Relaxed structures from a DFT study of Cu on Si's site at the Si core of the basal 30° Shockley partial in SiC (P63mc)

They can include metastable forms and reference structures, such as a clean host or a free molecule. Learned potentials proposed many of the starting structures, and made any amorphous part.

The defect in the perfect supercell (C448CuSi447, net moment 3 μB), relaxed in r2SCAN:
896
Lattice="18.6574 -20.1532 -1.5388 18.6574 20.1532 1.5388 0 0 12.3107" pbc="T T T"
Si 17.768 -17.634 0
C 17.768 -15.738 0
Si 15.992 -15.115 0
Si 21.323 -15.115 0
C 15.992 -13.227 0
C 21.323 -13.227 0
Si 14.215 -12.596 0
Si 19.546 -12.596 0
Si 24.877 -12.596 0
C 14.215 -10.701 0
C 19.546 -10.701 0
C 24.877 -10.701 0
Si 10.662 -10.078 0
Si 15.992 -10.078 0
Si 21.323 -10.078 0
Si 26.654 -10.078 0
C 10.662 -8.189 0
C 15.992 -8.189 0
C 21.323 -8.189 0
C 26.653 -8.189 0
Si 7.109 -7.559 0
Si 12.439 -7.558 0
Si 17.769 -7.558 0
Si 23.1 -7.558 0
Si 28.43 -7.558 0
C 7.11 -5.664 -0.001
C 12.439 -5.663 0
C 17.769 -5.663 0
C 23.099 -5.663 0
C 28.43 -5.663 0
Si 5.333 -5.04 0
Si 10.662 -5.04 0
Si 15.993 -5.04 0
Si 21.323 -5.04 0
Si 26.653 -5.04 0
Si 31.983 -5.039 0
C 5.343 -3.151 -0.006
C 10.663 -3.151 0
C 15.993 -3.151 0
C 21.323 -3.151 0
C 26.652 -3.151 0
C 31.98 -3.15 0
Si 3.559 -2.514 -0.008
Si 8.887 -2.52 0
Si 14.216 -2.52 0
Si 19.546 -2.52 0
Si 24.876 -2.52 0
Si 30.204 -2.52 0
C 3.559 -0.623 -0.003
C 8.886 -0.625 0
C 14.216 -0.625 0
C 19.546 -0.625 0
C 24.876 -0.625 0
C 30.205 -0.625 0
C 35.533 -0.623 -0.002
Si 5.335 0 -0.001
Si 10.663 -0.001 0
Si 15.993 -0.002 0
Si 21.323 -0.001 0
Si 26.653 -0.001 0
Si 31.982 -0.001 0
C 18.601 16.963 1.443
C 18.654 -18.257 1.544
Si 20.435 -17.634 1.539
C 15.103 -15.739 1.539
C 20.434 -15.738 1.539
Si 18.657 -15.115 1.539
C 13.326 -13.227 1.539
C 18.657 -13.227 1.539
C 23.989 -13.226 1.539
Si 16.88 -12.596 1.539
Si 22.211 -12.596 1.539
C 11.55 -10.702 1.539
C 16.881 -10.701 1.539
C 22.211 -10.701 1.539
Si 13.327 -10.078 1.539
Si 18.657 -10.077 1.539
Si 23.988 -10.078 1.539
C 7.997 -8.19 1.539
C 13.327 -8.189 1.539
C 18.657 -8.189 1.539
C 23.988 -8.189 1.539
C 29.318 -8.189 1.539
Si 9.774 -7.558 1.539
Si 15.104 -7.558 1.539
Si 20.434 -7.558 1.539
Si 25.765 -7.558 1.539
C 9.774 -5.664 1.539
C 15.104 -5.663 1.539
C 20.434 -5.663 1.539
C 25.765 -5.663 1.539
C 31.095 -5.663 1.539
Si 7.997 -5.04 1.539
Si 13.328 -5.04 1.539
Si 18.658 -5.04 1.539
Si 23.988 -5.04 1.539
Si 29.318 -5.04 1.539
C 7.999 -3.151 1.539
C 13.328 -3.151 1.539
C 18.658 -3.151 1.539
C 23.988 -3.151 1.539
C 29.317 -3.151 1.539
Si 6.222 -2.519 1.539
Si 11.551 -2.52 1.539
Si 16.881 -2.52 1.539
Si 22.211 -2.52 1.539
Si 27.54 -2.52 1.539
Si 32.868 -2.519 1.539
C 6.221 -0.624 1.539
C 11.551 -0.625 1.539
C 16.881 -0.625 1.539
C 22.211 -0.625 1.539
C 27.541 -0.625 1.539
C 32.871 -0.624 1.539
C 0.889 -0.517 1.539
Si 2.677 -0.001 1.539
Si 7.998 -0.001 1.539
Si 13.328 -0.001 1.539
Si 18.658 -0.002 1.539
Si 23.988 -0.001 1.539
Si 29.317 -0.001 1.539
Si 34.648 0.001 1.539
C 2.671 1.896 1.539
C 7.998 1.888 1.539
C 13.328 1.887 1.539
C 18.658 1.887 1.539
C 23.988 1.887 1.539
C 29.318 1.888 1.539
C 34.648 1.889 1.539
Si 4.448 2.522 1.539
Si 9.774 2.519 1.539
Si 15.104 2.518 1.539
Si 20.434 2.518 1.539
Si 25.765 2.518 1.539
Si 31.095 2.519 1.539
C 4.444 4.416 1.539
C 9.774 4.413 1.539
C 15.104 4.413 1.539
C 20.434 4.413 1.539
C 25.765 4.413 1.539
C 31.095 4.414 1.539
Si 7.997 5.038 1.539
Si 13.327 5.037 1.539
Si 18.657 5.036 1.539
Si 23.988 5.037 1.539
Si 29.318 5.037 1.539
C 7.997 6.926 1.539
C 13.327 6.925 1.539
C 18.657 6.925 1.539
C 23.988 6.925 1.539
C 29.319 6.926 1.539
Si 11.55 7.557 1.539
Si 16.881 7.555 1.539
Si 22.211 7.556 1.539
Si 27.542 7.557 1.539
C 16.88 9.45 1.539
C 22.212 9.45 1.539
C 11.55 9.451 1.539
C 27.542 9.451 1.539
Si 13.327 10.075 1.539
Si 18.657 10.073 1.539
Si 23.989 10.073 1.538
C 13.326 11.964 1.539
C 18.657 11.961 1.538
C 23.99 11.961 1.537
Si 15.103 12.594 1.539
Si 20.435 12.592 1.538
C 15.103 14.489 1.539
C 20.435 14.485 1.538
Si 18.658 15.103 1.54
Si 16.87 17.639 1.54
Si 17.766 -17.631 3.081
C 17.768 -15.737 3.079
Si 15.991 -15.115 3.078
Si 21.323 -15.115 3.078
C 15.992 -13.226 3.078
C 21.323 -13.227 3.078
Si 14.215 -12.596 3.078
Si 19.546 -12.596 3.078
Si 24.877 -12.596 3.078
C 14.215 -10.701 3.078
C 19.546 -10.701 3.078
C 24.877 -10.701 3.078
Si 10.662 -10.078 3.078
Si 15.992 -10.077 3.078
Si 21.323 -10.078 3.078
Si 26.654 -10.078 3.078
C 10.662 -8.189 3.078
C 15.992 -8.189 3.078
C 21.323 -8.189 3.078
C 26.653 -8.189 3.078
Si 7.109 -7.559 3.078
Si 12.439 -7.558 3.078
Si 17.769 -7.558 3.078
Si 23.1 -7.558 3.078
Si 28.43 -7.558 3.078
C 7.11 -5.664 3.078
C 12.439 -5.663 3.078
C 17.769 -5.663 3.078
C 23.099 -5.663 3.078
C 28.43 -5.663 3.078
Si 5.333 -5.04 3.078
Si 10.662 -5.04 3.078
Si 15.993 -5.04 3.078
Si 21.323 -5.039 3.078
Si 26.653 -5.04 3.078
Si 31.983 -5.039 3.078
C 5.343 -3.151 3.083
C 10.663 -3.151 3.078
C 15.993 -3.151 3.078
C 21.323 -3.151 3.078
C 26.652 -3.151 3.078
C 31.98 -3.15 3.078
Si 3.559 -2.514 3.086
Si 8.887 -2.52 3.078
Si 14.216 -2.52 3.078
Si 19.546 -2.52 3.078
Si 24.876 -2.52 3.078
Si 30.204 -2.52 3.078
C 3.559 -0.623 3.08
C 8.886 -0.625 3.078
C 14.216 -0.625 3.078
C 19.546 -0.625 3.078
C 24.876 -0.625 3.078
C 30.205 -0.625 3.078
C 35.533 -0.623 3.08
Si 5.335 0 3.079
Si 10.663 -0.001 3.078
Si 15.993 -0.002 3.078
Si 21.323 -0.001 3.078
Si 26.653 -0.001 3.078
Si 31.982 -0.001 3.078
Si 37.309 -0.001 3.087
C 5.333 1.889 3.078
C 10.662 1.887 3.078
C 15.993 1.887 3.078
C 21.323 1.887 3.078
C 26.653 1.887 3.078
C 31.983 1.888 3.078
Si 7.11 2.519 3.078
Si 12.439 2.518 3.078
Si 17.769 2.518 3.078
Si 23.1 2.518 3.078
Si 28.43 2.519 3.078
Si 33.76 2.519 3.078
C 7.109 4.414 3.078
C 12.439 4.413 3.078
C 17.769 4.413 3.078
C 23.1 4.413 3.078
C 28.43 4.413 3.078
Si 5.332 5.039 3.078
Si 10.662 5.037 3.078
Si 15.992 5.036 3.078
Si 21.323 5.036 3.078
Si 26.653 5.037 3.078
Si 31.983 5.037 3.078
C 10.662 6.926 3.078
C 15.992 6.925 3.078
C 21.323 6.925 3.078
C 26.654 6.925 3.078
Si 8.885 7.557 3.078
Si 14.215 7.556 3.078
Si 19.546 7.555 3.078
Si 24.877 7.556 3.078
Si 30.207 7.557 3.078
C 19.546 9.449 3.078
C 8.884 9.452 3.078
C 14.215 9.451 3.078
C 24.877 9.451 3.078
Si 10.661 10.075 3.078
Si 15.992 10.074 3.078
Si 21.323 10.073 3.078
Si 26.654 10.075 3.078
C 15.991 11.962 3.078
C 21.324 11.961 3.078
Si 12.438 12.595 3.078
Si 17.768 12.591 3.078
Si 23.102 12.589 3.078
C 17.767 14.485 3.078
C 23.108 14.48 3.078
Si 15.992 15.114 3.078
Si 21.322 15.103 3.078
C 15.986 17.003 3.078
C 21.436 16.963 3.078
Cu 19.546 17.626 3.078
C 18.657 -18.264 4.618
Si 20.434 -17.633 4.617
C 15.103 -15.739 4.617
C 20.434 -15.739 4.617
Si 18.657 -15.114 4.617
C 13.326 -13.227 4.617
C 18.658 -13.226 4.617
C 23.988 -13.227 4.616
Si 16.88 -12.595 4.617
Si 22.211 -12.596 4.616
C 11.55 -10.701 4.617
C 16.881 -10.701 4.617
C 22.211 -10.701 4.616
Si 13.327 -10.078 4.617
Si 18.658 -10.077 4.617
Si 23.988 -10.078 4.617
C 7.997 -8.19 4.617
C 13.327 -8.189 4.617
C 18.658 -8.189 4.617
C 23.988 -8.189 4.617
C 29.318 -8.189 4.617
Si 9.774 -7.558 4.617
Si 15.104 -7.558 4.617
Si 20.434 -7.558 4.617
Si 25.765 -7.558 4.617
C 9.774 -5.664 4.617
C 15.104 -5.663 4.617
C 20.434 -5.663 4.617
C 25.764 -5.663 4.617
C 31.095 -5.664 4.617
Si 7.998 -5.04 4.617
Si 13.328 -5.04 4.617
Si 18.658 -5.04 4.617
Si 23.988 -5.039 4.616
Si 29.318 -5.04 4.617
C 8.001 -3.151 4.618
C 13.328 -3.151 4.617
C 18.658 -3.151 4.617
C 23.987 -3.151 4.616
C 29.317 -3.151 4.617
Si 6.226 -2.518 4.621
Si 11.552 -2.52 4.617
Si 16.881 -2.52 4.617
Si 22.211 -2.52 4.616
Si 27.54 -2.52 4.617
Si 32.865 -2.519 4.618
C 0.889 -0.623 4.621
C 6.223 -0.624 4.618
C 11.551 -0.625 4.617
C 16.881 -0.625 4.617
C 22.211 -0.625 4.617
C 27.541 -0.625 4.617
C 32.869 -0.624 4.617
Si 2.666 0.001 4.617
Si 7.999 -0.001 4.617
Si 13.328 -0.001 4.617
Si 18.658 -0.002 4.617
Si 23.988 -0.001 4.617
Si 29.317 -0.001 4.617
Si 34.646 0 4.618
C 2.666 1.889 4.617
C 7.998 1.888 4.617
C 13.328 1.887 4.617
C 18.658 1.887 4.617
C 23.988 1.887 4.617
C 29.318 1.888 4.617
C 34.647 1.889 4.618
Si 4.443 2.52 4.617
Si 9.774 2.519 4.617
Si 15.104 2.518 4.617
Si 20.434 2.518 4.617
Si 25.765 2.518 4.617
Si 31.095 2.519 4.617
C 4.443 4.414 4.616
C 9.774 4.413 4.617
C 15.104 4.413 4.617
C 20.434 4.413 4.617
C 25.765 4.413 4.617
C 31.095 4.414 4.617
Si 7.997 5.037 4.617
Si 13.327 5.037 4.617
Si 18.658 5.036 4.617
Si 23.988 5.037 4.617
Si 29.318 5.037 4.617
C 7.997 6.926 4.617
C 13.327 6.925 4.617
C 18.657 6.925 4.617
C 23.988 6.925 4.617
C 29.319 6.926 4.617
Si 11.55 7.557 4.617
Si 16.881 7.555 4.617
Si 22.211 7.556 4.617
Si 27.542 7.557 4.617
C 16.88 9.45 4.617
C 22.212 9.45 4.617
C 11.55 9.451 4.617
C 27.542 9.451 4.617
Si 13.327 10.075 4.617
Si 18.657 10.073 4.617
Si 23.989 10.073 4.617
C 13.326 11.964 4.617
C 18.657 11.961 4.617
C 23.989 11.961 4.618
Si 15.103 12.594 4.617
Si 20.435 12.592 4.617
C 15.103 14.489 4.617
C 20.435 14.485 4.617
Si 18.658 15.103 4.615
Si 16.87 17.639 4.615
C 18.601 16.963 4.712
Si 17.768 -17.633 6.155
C 17.768 -15.738 6.155
Si 15.991 -15.115 6.155
Si 21.323 -15.115 6.155
C 15.992 -13.226 6.155
C 21.323 -13.227 6.155
Si 14.215 -12.596 6.155
Si 19.546 -12.595 6.155
Si 24.877 -12.596 6.155
C 14.215 -10.701 6.155
C 19.546 -10.701 6.155
C 24.877 -10.701 6.155
Si 10.662 -10.078 6.155
Si 15.992 -10.077 6.155
Si 21.323 -10.077 6.155
Si 26.653 -10.078 6.155
C 10.662 -8.189 6.156
C 15.992 -8.189 6.155
C 21.323 -8.189 6.155
C 26.653 -8.189 6.155
Si 7.108 -7.558 6.155
Si 12.439 -7.558 6.155
Si 17.769 -7.558 6.155
Si 23.099 -7.558 6.155
Si 28.43 -7.558 6.155
C 7.109 -5.663 6.155
C 12.439 -5.663 6.156
C 17.769 -5.663 6.155
C 23.099 -5.663 6.155
C 28.429 -5.664 6.155
Si 5.332 -5.039 6.155
Si 10.663 -5.04 6.156
Si 15.993 -5.04 6.155
Si 21.323 -5.039 6.155
Si 26.653 -5.04 6.155
Si 31.982 -5.04 6.156
C 5.334 -3.15 6.156
C 10.664 -3.151 6.156
C 15.993 -3.151 6.155
C 21.323 -3.151 6.155
C 26.652 -3.151 6.155
C 31.979 -3.151 6.157
Si 3.557 -2.519 6.157
Si 8.888 -2.519 6.156
Si 14.216 -2.52 6.155
Si 19.546 -2.52 6.155
Si 24.875 -2.52 6.155
Si 30.203 -2.52 6.156
C 3.555 -0.624 6.156
C 8.887 -0.625 6.156
C 14.216 -0.625 6.155
C 19.546 -0.625 6.155
C 24.876 -0.625 6.155
C 30.205 -0.625 6.156
C 35.537 -0.624 6.156
Si -0.001 0 6.157
Si 5.332 0 6.156
Si 10.663 -0.001 6.156
Si 15.993 -0.002 6.155
Si 21.323 -0.002 6.155
Si 26.652 -0.001 6.155
Si 31.982 -0.001 6.156
C 5.332 1.889 6.155
C 10.663 1.888 6.156
C 15.993 1.887 6.155
C 21.323 1.887 6.155
C 26.653 1.887 6.155
C 31.982 1.888 6.156
Si 7.109 2.519 6.155
Si 12.439 2.518 6.155
Si 17.769 2.518 6.155
Si 23.1 2.518 6.155
Si 28.429 2.519 6.155
Si 33.759 2.52 6.156
C 7.108 4.414 6.155
C 12.439 4.413 6.155
C 17.769 4.413 6.155
C 23.1 4.413 6.155
C 28.43 4.413 6.155
Si 5.331 5.038 6.155
Si 10.662 5.037 6.155
Si 15.992 5.036 6.155
Si 21.323 5.036 6.155
Si 26.653 5.037 6.155
Si 31.983 5.038 6.156
C 10.662 6.926 6.155
C 15.992 6.925 6.155
C 21.323 6.925 6.155
C 26.654 6.925 6.155
Si 8.885 7.557 6.155
Si 14.215 7.556 6.155
Si 19.546 7.555 6.155
Si 24.877 7.556 6.156
Si 30.207 7.557 6.155
C 19.546 9.45 6.155
C 8.884 9.452 6.155
C 14.214 9.45 6.155
C 24.877 9.45 6.156
Si 10.661 10.075 6.155
Si 15.991 10.073 6.155
Si 21.323 10.074 6.156
Si 26.654 10.075 6.156
C 15.99 11.961 6.155
C 21.323 11.962 6.156
Si 12.438 12.595 6.155
Si 17.768 12.588 6.157
Si 23.1 12.594 6.155
C 17.764 14.48 6.162
C 23.1 14.49 6.155
Si 15.991 15.113 6.156
Si 21.323 15.114 6.155
C 15.98 17.002 6.162
C 21.326 17.003 6.159
Si 19.552 17.639 6.161
C 18.657 -18.264 7.693
Si 20.434 -17.633 7.694
C 15.103 -15.739 7.694
C 20.434 -15.739 7.694
Si 18.657 -15.114 7.694
C 13.326 -13.227 7.694
C 18.658 -13.226 7.694
C 23.988 -13.227 7.694
Si 16.88 -12.595 7.694
Si 22.211 -12.596 7.694
C 11.55 -10.701 7.694
C 16.881 -10.701 7.694
C 22.211 -10.701 7.694
Si 13.327 -10.078 7.694
Si 18.658 -10.077 7.694
Si 23.988 -10.078 7.694
C 7.997 -8.189 7.694
C 13.327 -8.189 7.694
C 18.658 -8.189 7.694
C 23.988 -8.189 7.694
C 29.318 -8.189 7.694
Si 9.774 -7.558 7.694
Si 15.104 -7.558 7.694
Si 20.434 -7.558 7.694
Si 25.765 -7.558 7.694
C 9.774 -5.663 7.694
C 15.104 -5.663 7.694
C 20.434 -5.663 7.694
C 25.764 -5.663 7.694
C 31.094 -5.664 7.694
Si 7.997 -5.039 7.694
Si 13.328 -5.04 7.694
Si 18.658 -5.04 7.694
Si 23.988 -5.039 7.694
Si 29.317 -5.04 7.694
C 7.999 -3.151 7.694
C 13.329 -3.151 7.694
C 18.658 -3.151 7.694
C 23.987 -3.151 7.694
C 29.315 -3.151 7.694
Si 6.222 -2.519 7.694
Si 11.552 -2.52 7.694
Si 16.881 -2.52 7.694
Si 22.211 -2.52 7.694
Si 27.539 -2.52 7.694
Si 32.87 -2.52 7.694
C 0.89 -0.623 7.694
C 6.221 -0.624 7.694
C 11.552 -0.625 7.694
C 16.881 -0.625 7.694
C 22.211 -0.625 7.694
C 27.54 -0.625 7.694
C 32.871 -0.625 7.694
Si 2.667 0 7.694
Si 7.998 -0.001 7.694
Si 13.328 -0.001 7.694
Si 18.658 -0.002 7.694
Si 23.988 -0.001 7.694
Si 29.317 -0.001 7.694
Si 34.648 -0.001 7.694
C 2.666 1.889 7.694
C 7.997 1.888 7.694
C 13.328 1.887 7.694
C 18.658 1.887 7.694
C 23.988 1.887 7.694
C 29.317 1.888 7.694
C 34.648 1.888 7.694
Si 4.443 2.519 7.694
Si 9.774 2.519 7.694
Si 15.104 2.518 7.694
Si 20.434 2.518 7.694
Si 25.764 2.518 7.694
Si 31.094 2.519 7.694
C 4.443 4.414 7.694
C 9.773 4.413 7.694
C 15.104 4.413 7.694
C 20.434 4.413 7.694
C 25.765 4.413 7.694
C 31.095 4.414 7.694
Si 7.997 5.037 7.694
Si 13.327 5.037 7.694
Si 18.658 5.036 7.694
Si 23.988 5.037 7.694
Si 29.318 5.037 7.694
C 7.996 6.926 7.694
C 13.327 6.925 7.694
C 18.657 6.925 7.694
C 23.988 6.925 7.694
C 29.319 6.926 7.694
Si 11.55 7.557 7.694
Si 16.881 7.556 7.694
Si 22.211 7.556 7.694
Si 27.542 7.557 7.694
C 11.55 9.451 7.694
C 16.881 9.45 7.694
C 22.212 9.451 7.694
C 27.542 9.451 7.694
Si 13.326 10.075 7.694
Si 18.658 10.073 7.695
Si 23.988 10.075 7.694
C 13.326 11.963 7.694
C 18.658 11.961 7.695
C 23.989 11.964 7.694
Si 15.103 12.594 7.694
Si 20.434 12.594 7.694
C 15.102 14.489 7.695
C 20.434 14.49 7.694
Si 18.657 15.113 7.694
C 18.656 17.002 7.703
Si 16.879 17.634 7.694
Si 17.766 -17.631 9.229
C 17.768 -15.737 9.232
Si 15.991 -15.115 9.233
Si 21.323 -15.115 9.233
C 15.992 -13.226 9.233
C 21.323 -13.227 9.233
Si 14.215 -12.596 9.233
Si 19.546 -12.596 9.233
Si 24.877 -12.596 9.233
C 14.215 -10.701 9.233
C 19.546 -10.701 9.233
C 24.877 -10.701 9.233
Si 10.662 -10.078 9.233
Si 15.992 -10.078 9.233
Si 21.323 -10.078 9.233
Si 26.653 -10.078 9.233
C 10.662 -8.189 9.233
C 15.992 -8.189 9.233
C 21.323 -8.189 9.233
C 26.653 -8.189 9.233
Si 7.108 -7.558 9.233
Si 12.439 -7.558 9.233
Si 17.769 -7.558 9.233
Si 23.1 -7.558 9.233
Si 28.43 -7.558 9.233
C 7.109 -5.663 9.233
C 12.439 -5.663 9.233
C 17.769 -5.663 9.233
C 23.099 -5.663 9.233
C 28.429 -5.664 9.233
Si 5.332 -5.039 9.233
Si 10.663 -5.04 9.233
Si 15.993 -5.04 9.233
Si 21.323 -5.039 9.233
Si 26.653 -5.04 9.233
Si 31.982 -5.04 9.233
C 5.334 -3.15 9.232
C 10.664 -3.151 9.233
C 15.993 -3.151 9.233
C 21.323 -3.151 9.233
C 26.652 -3.151 9.233
C 31.979 -3.151 9.231
Si 3.557 -2.519 9.231
Si 8.888 -2.519 9.232
Si 14.216 -2.52 9.233
Si 19.546 -2.52 9.233
Si 24.875 -2.52 9.233
Si 30.203 -2.52 9.232
C 3.555 -0.624 9.233
C 8.887 -0.625 9.233
C 14.216 -0.625 9.233
C 19.546 -0.625 9.233
C 24.876 -0.625 9.233
C 30.205 -0.625 9.233
C 35.537 -0.624 9.233
Si -0.001 0 9.232
Si 5.332 0 9.233
Si 10.663 -0.001 9.233
Si 15.993 -0.002 9.233
Si 21.323 -0.002 9.233
Si 26.652 -0.001 9.233
Si 31.982 -0.001 9.232
C 5.332 1.889 9.233
C 10.663 1.888 9.233
C 15.993 1.887 9.233
C 21.323 1.887 9.233
C 26.653 1.887 9.233
C 31.982 1.888 9.233
Si 7.109 2.519 9.233
Si 12.439 2.518 9.233
Si 17.769 2.518 9.233
Si 23.1 2.518 9.233
Si 28.429 2.519 9.233
Si 33.759 2.52 9.232
C 7.108 4.414 9.233
C 12.439 4.413 9.233
C 17.769 4.413 9.233
C 23.1 4.413 9.233
C 28.43 4.413 9.233
Si 5.331 5.038 9.233
Si 10.662 5.037 9.233
Si 15.992 5.036 9.233
Si 21.323 5.036 9.233
Si 26.653 5.037 9.233
Si 31.983 5.038 9.233
C 10.662 6.926 9.233
C 15.992 6.925 9.233
C 21.323 6.925 9.233
C 26.653 6.926 9.233
Si 8.885 7.557 9.233
Si 14.215 7.556 9.233
Si 19.546 7.555 9.233
Si 24.877 7.557 9.233
Si 30.207 7.557 9.233
C 19.547 9.449 9.233
C 8.884 9.452 9.233
C 14.215 9.451 9.233
C 24.877 9.451 9.233
Si 10.661 10.075 9.233
Si 15.992 10.074 9.233
Si 21.323 10.075 9.233
Si 26.654 10.075 9.233
C 15.992 11.963 9.233
C 21.323 11.964 9.233
Si 12.438 12.595 9.233
Si 17.769 12.593 9.233
Si 23.1 12.595 9.233
C 17.768 14.488 9.233
C 23.1 14.49 9.233
Si 15.991 15.113 9.233
Si 21.323 15.114 9.233
C 15.99 17.002 9.233
C 21.325 17.003 9.233
Si 19.549 17.636 9.233
C 18.654 -18.257 10.767
Si 20.435 -17.634 10.772
C 15.103 -15.739 10.772
C 20.434 -15.738 10.772
Si 18.657 -15.115 10.772
C 13.327 -13.227 10.772
C 18.657 -13.227 10.772
C 23.989 -13.226 10.772
Si 16.88 -12.596 10.772
Si 22.211 -12.596 10.772
C 11.55 -10.702 10.772
C 16.881 -10.701 10.772
C 22.211 -10.701 10.772
Si 13.327 -10.078 10.772
Si 18.657 -10.077 10.772
Si 23.988 -10.078 10.772
C 7.997 -8.19 10.772
C 13.327 -8.189 10.772
C 18.657 -8.189 10.772
C 23.988 -8.189 10.772
C 29.318 -8.189 10.772
Si 9.774 -7.558 10.772
Si 15.104 -7.558 10.772
Si 20.434 -7.558 10.772
Si 25.765 -7.558 10.772
C 9.774 -5.664 10.772
C 15.104 -5.663 10.772
C 20.434 -5.663 10.772
C 25.764 -5.663 10.772
C 31.095 -5.664 10.772
Si 7.998 -5.04 10.771
Si 13.328 -5.04 10.772
Si 18.658 -5.04 10.772
Si 23.988 -5.04 10.772
Si 29.318 -5.04 10.772
C 8.001 -3.151 10.77
C 13.328 -3.151 10.772
C 18.658 -3.151 10.772
C 23.987 -3.151 10.772
C 29.317 -3.151 10.772
Si 6.226 -2.518 10.768
Si 11.552 -2.52 10.772
Si 16.881 -2.52 10.772
Si 22.211 -2.52 10.772
Si 27.54 -2.52 10.772
Si 32.865 -2.519 10.77
C 0.889 -0.623 10.768
C 6.223 -0.624 10.77
C 11.551 -0.625 10.772
C 16.881 -0.625 10.772
C 22.211 -0.625 10.772
C 27.541 -0.625 10.772
C 32.869 -0.624 10.771
Si 2.666 0.001 10.772
Si 7.999 -0.001 10.771
Si 13.328 -0.001 10.772
Si 18.658 -0.002 10.772
Si 23.988 -0.001 10.772
Si 29.317 -0.001 10.772
Si 34.646 0 10.77
C 2.666 1.889 10.771
C 7.998 1.888 10.771
C 13.328 1.887 10.772
C 18.658 1.887 10.772
C 23.988 1.887 10.772
C 29.318 1.888 10.772
C 34.647 1.889 10.771
Si 4.443 2.52 10.772
Si 9.774 2.519 10.772
Si 15.104 2.518 10.772
Si 20.434 2.518 10.772
Si 25.765 2.518 10.772
Si 31.095 2.519 10.772
C 4.443 4.414 10.772
C 9.774 4.413 10.772
C 15.104 4.413 10.772
C 20.434 4.413 10.772
C 25.765 4.413 10.772
C 31.095 4.414 10.772
Si 7.997 5.037 10.772
Si 13.327 5.037 10.772
Si 18.657 5.036 10.772
Si 23.988 5.037 10.772
Si 29.318 5.037 10.772
C 7.996 6.926 10.772
C 13.327 6.925 10.772
C 18.657 6.925 10.772
C 23.988 6.925 10.772
C 29.319 6.926 10.772
Si 11.55 7.557 10.772
Si 16.881 7.556 10.772
Si 22.211 7.556 10.772
Si 27.542 7.557 10.772
C 11.55 9.451 10.772
C 16.881 9.45 10.772
C 22.212 9.451 10.772
C 27.542 9.451 10.772
Si 13.326 10.075 10.772
Si 18.658 10.073 10.771
Si 23.988 10.075 10.772
C 13.326 11.963 10.772
C 18.658 11.961 10.771
C 23.989 11.964 10.772
Si 15.103 12.594 10.772
Si 20.434 12.594 10.772
C 15.101 14.489 10.771
C 20.434 14.49 10.772
Si 18.657 15.113 10.772
C 18.656 17.002 10.763
Si 16.879 17.634 10.772
Si 37.309 -0.001 12.302
C 5.333 1.889 12.31
C 10.662 1.887 12.311
C 15.993 1.887 12.311
C 21.323 1.887 12.311
C 26.653 1.887 12.311
C 31.983 1.888 12.311
Si 7.11 2.519 12.31
Si 12.439 2.518 12.311
Si 17.769 2.518 12.311
Si 23.1 2.518 12.311
Si 28.43 2.519 12.311
Si 33.76 2.519 12.31
C 7.109 4.414 12.311
C 12.439 4.413 12.311
C 17.769 4.413 12.311
C 23.1 4.413 12.311
C 28.43 4.413 12.311
Si 5.332 5.038 12.31
Si 10.662 5.037 12.311
Si 15.992 5.036 12.311
Si 21.323 5.036 12.311
Si 26.653 5.037 12.311
Si 31.983 5.037 12.311
C 10.662 6.926 12.311
C 15.992 6.925 12.311
C 21.323 6.925 12.31
C 26.654 6.925 12.311
Si 8.885 7.557 12.311
Si 14.215 7.556 12.311
Si 19.546 7.555 12.311
Si 24.877 7.556 12.31
Si 30.207 7.557 12.311
C 19.546 9.45 12.311
C 8.884 9.452 12.311
C 14.214 9.45 12.311
C 24.877 9.45 12.31
Si 10.661 10.075 12.311
Si 15.991 10.073 12.311
Si 21.323 10.074 12.31
Si 26.654 10.075 12.31
C 15.99 11.961 12.311
C 21.323 11.962 12.31
Si 12.438 12.595 12.311
Si 17.768 12.588 12.309
Si 23.1 12.594 12.311
C 17.765 14.48 12.304
C 23.1 14.49 12.311
Si 15.991 15.113 12.31
Si 21.323 15.114 12.311
C 15.98 17.002 12.305
C 21.326 17.003 12.307
Si 19.552 17.639 12.305
